Relaxed structures: I4/mmm Ba3In2O6(001) on Fm-3m BaSe(100)

5 cells of Ba3In2O6(001) on 4 of BaSe(100), with [120] along [011]; the film is strained by −0.3% and −0.3% in the plane and +0.3% along its normal. The learned potential PET-MAD placed the film on the substrate, for up to three pairs of terminations. DFT then relaxed up to 6 Å on each side of the interface, with the rest of the substrate held and the rest of the film rigid, and the same atoms of each slab alone.

The interface (69 Ba, 30 In, 90 O and 24 Se atoms), relaxed in r2SCAN+rVV10:
213
Lattice="9.3468 0 0 0 9.3468 0 0 0 64" pbc="T T F"
Se 0.002 0.005 7.275
Se 4.675 0.005 7.275
Ba 2.339 2.341 7.298
Ba 7.012 2.341 7.298
Se 0.002 4.679 7.275
Se 4.675 4.679 7.275
Ba 2.339 7.014 7.298
Ba 7.012 7.014 7.298
Ba 0.003 0.005 10.527
Ba 4.677 0.005 10.527
Se 2.338 2.343 10.533
Se 7.012 2.343 10.533
Ba 0.003 4.679 10.527
Ba 4.677 4.679 10.527
Se 2.338 7.017 10.533
Se 7.012 7.017 10.533
Se 0 0 13.848
Se 4.673 0 13.848
Ba 2.337 2.337 13.848
Ba 7.01 2.337 13.848
Se 0 4.673 13.848
Se 4.673 4.673 13.848
Ba 2.337 7.01 13.848
Ba 7.01 7.01 13.848
Ba 0 0 17.152
Ba 4.673 0 17.152
Se 2.337 2.337 17.152
Se 7.01 2.337 17.152
Ba 0 4.673 17.152
Ba 4.673 4.673 17.152
Se 2.337 7.01 17.152
Se 7.01 7.01 17.152
Ba 2.336 2.337 20.374
Se 4.676 0.009 20.465
Ba 7.009 2.336 20.476
Se 4.663 4.677 20.465
Se 9.342 4.664 20.465
Ba 2.336 7.01 20.476
Ba 7.01 7.01 20.489
Se 0.009 9.344 20.465
Se 2.335 2.337 23.561
Ba 4.732 0.17 23.769
Se 7.008 2.337 23.841
Ba 9.285 4.502 23.768
Ba 4.501 4.734 23.769
Se 2.335 7.01 23.84
Se 7.01 7.011 23.773
Ba 0.169 9.287 23.768
O 4.84 0.87 26.473
O 9.176 3.801 26.473
O 3.799 4.841 26.473
O 0.869 9.177 26.473
Ba 2.336 2.334 26.752
Ba 7.675 0.353 26.89
Ba 6.34 4.313 26.89
Ba 0.355 6.341 26.889
O 7.007 7.007 26.898
Ba 4.314 7.677 26.892
In 5.049 1.341 28.509
In 8.968 3.328 28.509
In 3.327 5.048 28.509
In 1.341 8.968 28.509
O 7.008 2.334 28.573
O 2.333 7.008 28.575
In 7.008 7.007 28.921
O 3.185 0.426 29.061
O 0.426 1.485 29.064
O 4.243 3.185 29.061
O 1.485 4.243 29.063
O 7.956 5.092 29.177
O 5.092 6.059 29.176
O 8.922 7.957 29.175
O 6.059 8.923 29.175
Ba 7.957 0.516 30.849
Ba 2.334 2.335 30.83
Ba 6.058 4.153 30.849
Ba 0.516 6.059 30.849
Ba 4.152 7.958 30.849
O 3.27 0.465 32.654
O 0.463 1.401 32.654
O 7.008 2.334 32.654
O 4.202 3.27 32.654
O 1.4 4.204 32.654
O 7.941 5.14 32.654
O 5.139 6.073 32.654
O 2.333 7.009 32.654
O 8.878 7.943 32.654
O 6.072 8.878 32.654
In 5.138 1.401 33.054
In 8.877 3.27 33.054
In 3.269 5.14 33.054
In 7.007 7.009 33.054
In 1.399 8.879 33.054
Ba 7.942 0.467 34.802
Ba 2.334 2.336 34.802
Ba 6.073 4.205 34.802
Ba 0.465 6.075 34.802
Ba 4.204 7.944 34.802
O 5.137 1.401 35.139
O 8.876 3.27 35.139
O 3.268 5.14 35.139
O 7.006 7.009 35.139
O 1.398 8.878 35.139
O 7.942 0.465 37.356
O 2.334 2.334 37.356
O 6.072 4.204 37.356
O 0.464 6.073 37.356
O 4.203 7.942 37.356
Ba 5.138 1.401 37.693
Ba 8.877 3.27 37.693
Ba 3.269 5.14 37.693
Ba 7.008 7.009 37.693
Ba 1.4 8.878 37.693
In 7.941 0.466 39.441
In 2.333 2.335 39.441
In 6.072 4.205 39.441
In 0.464 6.074 39.441
In 4.203 7.943 39.441
O 3.268 0.466 39.84
O 0.465 1.4 39.84
O 7.007 2.335 39.84
O 4.204 3.269 39.84
O 1.399 4.205 39.84
O 7.942 5.138 39.84
O 5.138 6.074 39.84
O 2.334 7.008 39.84
O 8.876 7.943 39.84
O 6.073 8.877 39.84
Ba 5.138 1.4 41.651
Ba 8.876 3.27 41.651
Ba 3.268 5.139 41.651
Ba 7.007 7.008 41.651
Ba 1.399 8.878 41.651
O 3.267 0.466 43.462
O 0.465 1.4 43.462
O 7.006 2.336 43.462
O 4.204 3.269 43.462
O 1.398 4.205 43.462
O 7.943 5.139 43.462
O 5.137 6.074 43.462
O 2.335 7.008 43.462
O 8.876 7.944 43.462
O 6.074 8.877 43.462
In 7.942 0.466 43.862
In 2.334 2.336 43.862
In 6.073 4.205 43.862
In 0.465 6.074 43.862
In 4.203 7.944 43.862
Ba 5.138 1.401 45.61
Ba 8.877 3.271 45.61
Ba 3.269 5.14 45.61
Ba 7.008 7.009 45.61
Ba 1.399 8.879 45.61
O 7.941 0.466 45.948
O 2.333 2.336 45.948
O 6.072 4.205 45.948
O 0.464 6.074 45.948
O 4.202 7.944 45.948
O 5.138 1.4 48.164
O 8.877 3.269 48.164
O 3.268 5.138 48.164
O 7.007 7.008 48.164
O 1.399 8.877 48.164
Ba 7.942 0.466 48.501
Ba 2.334 2.336 48.501
Ba 6.073 4.205 48.501
Ba 0.465 6.074 48.501
Ba 4.204 7.944 48.501
In 5.137 1.401 50.249
In 8.876 3.27 50.249
In 3.268 5.139 50.249
In 7.007 7.009 50.249
In 1.399 8.878 50.249
O 3.269 0.465 50.648
O 0.464 1.401 50.648
O 7.008 2.334 50.648
O 4.203 3.27 50.648
O 1.399 4.204 50.648
O 7.942 5.139 50.648
O 5.138 6.073 50.648
O 2.333 7.009 50.648
O 8.877 7.942 50.648
O 6.072 8.878 50.648
Ba 7.941 0.464 52.465
Ba 2.333 2.334 52.465
Ba 6.071 4.203 52.465
Ba 0.463 6.072 52.465
Ba 4.202 7.942 52.465
O 3.269 0.465 54.28
O 0.463 1.4 54.276
O 7.008 2.335 54.28
O 4.201 3.269 54.276
O 1.4 4.204 54.28
O 7.94 5.138 54.276
O 5.139 6.073 54.28
O 2.332 7.008 54.276
O 8.877 7.943 54.28
O 6.071 8.877 54.276
In 5.139 1.401 54.682
In 8.878 3.271 54.682
In 3.27 5.14 54.682
In 7.008 7.009 54.682
In 1.4 8.879 54.682
Ba 7.946 0.463 56.423
Ba 2.338 2.332 56.423
Ba 6.076 4.202 56.423
Ba 0.468 6.071 56.423
Ba 4.207 7.94 56.423
O 5.136 1.403 56.743
O 8.874 3.273 56.743
O 3.266 5.142 56.743
O 7.005 7.011 56.743
O 1.397 8.881 56.743

The strained slab of I4/mmm Ba3In2O6(001) alone (45 Ba, 30 In and 90 O atoms), relaxed in r2SCAN+rVV10:
165
Lattice="9.3468 0 0 0 9.3468 0 0 0 43.2" pbc="T T F"
O 5.074 1.353 6.526
O 8.822 3.211 6.527
O 3.214 5.095 6.529
O 6.936 6.954 6.528
O 1.331 8.83 6.529
Ba 7.986 0.5 6.846
Ba 2.375 2.368 6.846
Ba 6.112 4.237 6.847
Ba 0.505 6.109 6.85
Ba 4.248 7.973 6.846
In 5.144 1.405 8.58
In 8.883 3.273 8.582
In 3.276 5.144 8.584
In 7.012 7.013 8.582
In 1.405 8.883 8.583
O 3.27 0.467 8.984
O 0.464 1.399 8.985
O 7.008 2.335 8.983
O 4.203 3.27 8.98
O 1.401 4.205 8.983
O 7.943 5.138 8.976
O 5.139 6.074 8.992
O 2.332 7.008 8.981
O 8.877 7.942 8.982
O 6.072 8.878 8.978
Ba 7.941 0.466 10.798
Ba 2.334 2.336 10.797
Ba 6.073 4.204 10.798
Ba 0.465 6.073 10.797
Ba 4.203 7.944 10.798
O 3.268 0.465 12.605
O 0.462 1.401 12.605
O 7.007 2.335 12.605
O 4.201 3.271 12.605
O 1.399 4.204 12.605
O 7.94 5.14 12.605
O 5.138 6.073 12.605
O 2.332 7.009 12.605
O 8.877 7.943 12.605
O 6.071 8.879 12.605
In 5.137 1.401 13.005
In 8.876 3.271 13.005
In 3.268 5.14 13.005
In 7.006 7.009 13.005
In 1.398 8.879 13.005
Ba 7.941 0.467 14.754
Ba 2.333 2.336 14.754
Ba 6.072 4.205 14.754
Ba 0.464 6.075 14.754
Ba 4.202 7.944 14.754
O 5.136 1.401 15.091
O 8.875 3.27 15.091
O 3.267 5.14 15.091
O 7.005 7.009 15.091
O 1.397 8.879 15.091
O 7.941 0.465 17.307
O 2.333 2.335 17.307
O 6.072 4.204 17.307
O 0.463 6.073 17.307
O 4.202 7.943 17.307
Ba 5.137 1.401 17.644
Ba 8.876 3.27 17.644
Ba 3.268 5.14 17.644
Ba 7.007 7.009 17.644
Ba 1.399 8.879 17.644
In 7.94 0.466 19.392
In 2.332 2.336 19.392
In 6.071 4.205 19.392
In 0.463 6.074 19.392
In 4.202 7.944 19.392
O 3.267 0.466 19.791
O 0.464 1.4 19.792
O 7.006 2.335 19.791
O 4.202 3.269 19.792
O 1.398 4.205 19.791
O 7.941 5.139 19.792
O 5.137 6.074 19.791
O 2.333 7.008 19.792
O 8.875 7.944 19.791
O 6.072 8.877 19.792
Ba 5.137 1.401 21.602
Ba 8.875 3.27 21.602
Ba 3.267 5.139 21.602
Ba 7.006 7.009 21.602
Ba 1.398 8.878 21.602
O 3.266 0.466 23.413
O 0.464 1.4 23.413
O 7.005 2.336 23.413
O 4.203 3.269 23.413
O 1.397 4.205 23.413
O 7.942 5.139 23.413
O 5.136 6.074 23.413
O 2.334 7.008 23.413
O 8.874 7.944 23.413
O 6.073 8.877 23.413
In 7.941 0.467 23.814
In 2.333 2.336 23.814
In 6.072 4.205 23.814
In 0.464 6.075 23.814
In 4.202 7.944 23.814
Ba 5.137 1.401 25.562
Ba 8.876 3.271 25.562
Ba 3.268 5.14 25.562
Ba 7.007 7.01 25.562
Ba 1.399 8.879 25.562
O 7.94 0.466 25.899
O 2.332 2.336 25.899
O 6.071 4.205 25.899
O 0.463 6.074 25.899
O 4.201 7.944 25.899
O 5.137 1.4 28.115
O 8.876 3.269 28.115
O 3.268 5.139 28.115
O 7.006 7.008 28.115
O 1.398 8.877 28.115
Ba 7.941 0.466 28.452
Ba 2.333 2.336 28.452
Ba 6.072 4.205 28.452
Ba 0.464 6.074 28.452
Ba 4.203 7.944 28.452
In 5.136 1.401 30.2
In 8.875 3.27 30.2
In 3.267 5.14 30.2
In 7.006 7.009 30.2
In 1.398 8.878 30.2
O 3.268 0.465 30.6
O 0.463 1.401 30.6
O 7.007 2.335 30.6
O 4.202 3.27 30.6
O 1.398 4.204 30.6
O 7.941 5.139 30.6
O 5.137 6.073 30.6
O 2.333 7.009 30.6
O 8.876 7.943 30.6
O 6.071 8.878 30.6
Ba 7.94 0.465 32.416
Ba 2.332 2.334 32.416
Ba 6.07 4.203 32.416
Ba 0.462 6.073 32.416
Ba 4.201 7.942 32.416
O 3.268 0.466 34.231
O 0.462 1.4 34.228
O 7.007 2.335 34.231
O 4.2 3.269 34.228
O 1.399 4.204 34.231
O 7.939 5.139 34.228
O 5.138 6.074 34.231
O 2.331 7.008 34.228
O 8.876 7.943 34.231
O 6.07 8.877 34.228
In 5.138 1.401 34.633
In 8.877 3.271 34.633
In 3.269 5.14 34.633
In 7.007 7.01 34.633
In 1.399 8.879 34.633
Ba 7.945 0.463 36.374
Ba 2.337 2.332 36.374
Ba 6.075 4.202 36.374
Ba 0.467 6.071 36.374
Ba 4.206 7.94 36.374
O 5.135 1.403 36.695
O 8.873 3.273 36.695
O 3.265 5.142 36.695
O 7.004 7.012 36.695
O 1.396 8.881 36.695
